Relaxed surfaces of LaSiYI (P3m1)

Miller indices refer to the conventional cell with roughly a = 4.3 Å, c = 7.8 Å. A slab's termination, or an adsorbate's site, needn't be the most stable one. Unless it was free, the lattice is the bulk crystal's, which may come from another functional.

A (0001) slab (2 I, 2 La, 2 Si and 2 Y atoms), relaxed in r2SCAN with the first 3 atoms held:
8
Lattice="4.2529 0 0 -2.1264 3.6831 0 0 0 29.1171" pbc="T T F"
I 0 2.455 13.271
La 0 0 15.846
Si 0 2.455 17.473
La 0 0 7.913
Si 0 2.455 9.464
Y 2.126 1.228 10.943
Y 2.126 1.228 19.073
I 0 2.455 21.136

A (10-10) slab (4 I, 4 La, 4 Si and 4 Y atoms), relaxed in r2SCAN with the first 6 atoms held:
16
Lattice="4.2529 0 0 0 8.0261 0 0 0 29.1447" pbc="T T F"
Si 0 1.684 12.731
I 0 5.508 12.731
Y 2.126 3.137 13.959
La 0 0.057 15.186
Si 2.126 1.684 16.414
I 2.126 5.508 16.414
La 0 0.019 8.111
Si 2.126 1.711 8.936
I 2.126 5.527 9.055
Y 0 3.113 10.284
La 2.126 0.041 11.474
Y 0 3.157 17.648
La 2.126 0.093 18.896
I 0 5.625 20.094
Si 0 1.673 20.219
Y 2.126 3.324 20.712

A (01-12) slab (6 I, 6 La, 6 Si and 6 Y atoms), relaxed in r2SCAN with the first 8 atoms held:
24
Lattice="4.2529 0 0 0 10.894 0 0 0 29.4817" pbc="T T F"
Y 0 8.953 13.247
Si 2.126 7.052 13.325
I 0 1.465 13.453
La 0 5.023 13.521
Y 2.126 0.549 15.961
Si 0 9.542 16.039
I 2.126 3.956 16.167
La 2.126 7.513 16.235
Si 2.126 2.021 7.707
I 0 7.279 7.949
Y 0 3.918 7.974
La 0 0.101 8.146
Y 2.126 6.418 10.471
Si 0 4.52 10.678
I 2.126 9.859 10.682
La 2.126 2.46 10.789
Y 0 3.046 18.704
I 0 6.397 18.737
Si 2.126 1.123 18.756
La 0 9.989 19.015
Y 2.126 5.467 21.009
La 2.126 1.7 21.607
Si 0 3.751 21.61
I 2.126 8.782 21.566

A (01-13) slab (7 I, 7 La, 7 Si and 7 Y atoms), relaxed in r2SCAN with the first 12 atoms held:
28
Lattice="4.2529 0 0 -2.1264 13.6567 0 0 0 30.1517" pbc="T T F"
I 2.126 10.19 12.149
Y 2.126 6.81 12.624
Si 0 4.963 13.078
La 2.126 3.013 13.673
I 0 13.17 14.314
Y 0 9.79 14.788
Si 2.126 7.943 15.243
La 0 5.993 15.838
I 0 2.493 16.478
Y 2.126 12.77 16.953
Si 0 10.923 17.407
La 2.126 8.973 18.003
I 2.126 3.889 7.838
Y 2.126 0.793 8.482
Si 2.126 12.527 8.646
La 0 10.711 9.42
I 0 7.23 10.035
Y 0 3.768 10.386
Si 2.126 1.918 11.026
La 2.126 13.599 11.547
I 2.126 5.438 18.459
Y 2.126 2.172 19.128
Si 0 0.267 19.631
La 0 11.979 20.126
Y 0 5.081 20.82
I 0 8.378 20.782
Si 2.126 3.558 21.816
La 0 1.624 22.233

A (10-12) slab (6 I, 6 La, 6 Si and 6 Y atoms), relaxed in r2SCAN with the first 15 atoms held:
24
Lattice="4.2529 0 0 0 10.894 0 0 0 33.9364" pbc="T T F"
Y 0 6.564 12.549
I 2.126 9.141 13.247
Si 0 3.833 13.375
La 0 0.974 14.084
Y 2.126 4.074 15.262
I 0 6.65 15.961
Si 2.126 1.343 16.089
La 2.126 9.378 16.797
Y 0 1.584 17.976
I 2.126 4.16 18.674
Si 0 9.746 18.802
La 0 6.887 19.511
Y 2.126 9.987 20.689
I 0 1.67 21.388
Si 2.126 7.256 21.516
I 2.126 3.572 7.756
La 0 5.9 8.754
Si 2.126 6.367 10.616
I 0 0.896 10.675
La 2.126 3.394 11.289
La 2.126 4.354 22.322
Y 0 7.515 23.369
Si 0 4.838 24.381
Y 2.126 5.926 25.781

A (02-21) slab (7 I, 7 La, 7 Si and 7 Y atoms), relaxed in r2SCAN with the first 9 atoms held:
28
Lattice="4.2529 0 0 -2.1264 16.4693 0 0 0 28.1819" pbc="T T F"
Si 0 2.74 12.243
Y 2.126 4.431 13.114
La 0 9.525 13.205
I 2.126 15.113 13.182
Si 2.126 11.386 14.037
Y 0 13.077 14.909
La 0 1.703 15
I 2.126 7.29 14.977
Si 2.126 3.563 15.832
La 0 0.247 8.026
Si 2.126 2.145 8.401
I 0 14.422 9.488
Y 0 3.563 9.612
La 2.126 8.867 9.801
Si 0 10.659 10.346
I 0 6.482 11.122
La 2.126 0.886 11.32
Y 2.126 12.307 11.354
I 0 15.989 16.529
Y 0 5.243 16.697
La 2.126 10.482 16.877
Si 0 12.345 17.762
Y 2.126 14.119 18.092
I 0 8.2 18.545
La 2.126 2.417 18.644
Si 0 4.322 19.508
Y 2.126 6.04 19.651
I 0 0.054 20.081

A (20-21) slab (7 I, 7 La, 7 Si and 7 Y atoms), relaxed in r2SCAN with the first 13 atoms held:
28
Lattice="4.2529 0 0 2.1264 16.4693 0 0 0 29.4917" pbc="T T F"
I 2.126 12.916 12.031
Y 4.253 10.332 12.697
Si 4.253 0.543 12.97
La 2.126 7.054 13.205
I 4.253 4.27 13.825
Y 2.126 1.685 14.492
Si 4.253 8.366 14.765
La 2.126 14.877 15
I 4.253 12.093 15.62
Y 2.126 9.508 16.287
Si 4.253 16.189 16.56
La 4.253 6.231 16.795
I 2.126 3.446 17.415
La 2.126 16.446 8.041
I 4.253 13.927 8.314
Si 2.126 1.421 9.313
La 4.253 7.794 9.91
I 2.126 5.123 10.259
Y 4.253 2.495 10.925
Si 2.126 9.247 11.082
La 4.253 15.653 11.378
Y 4.253 0.995 17.907
Si 2.126 7.499 18.445
La 4.253 14.214 18.705
Y 4.253 9.021 19.27
I 2.126 11.454 19.294
Si 2.126 15.691 20.24
Y 2.126 0.768 20.979
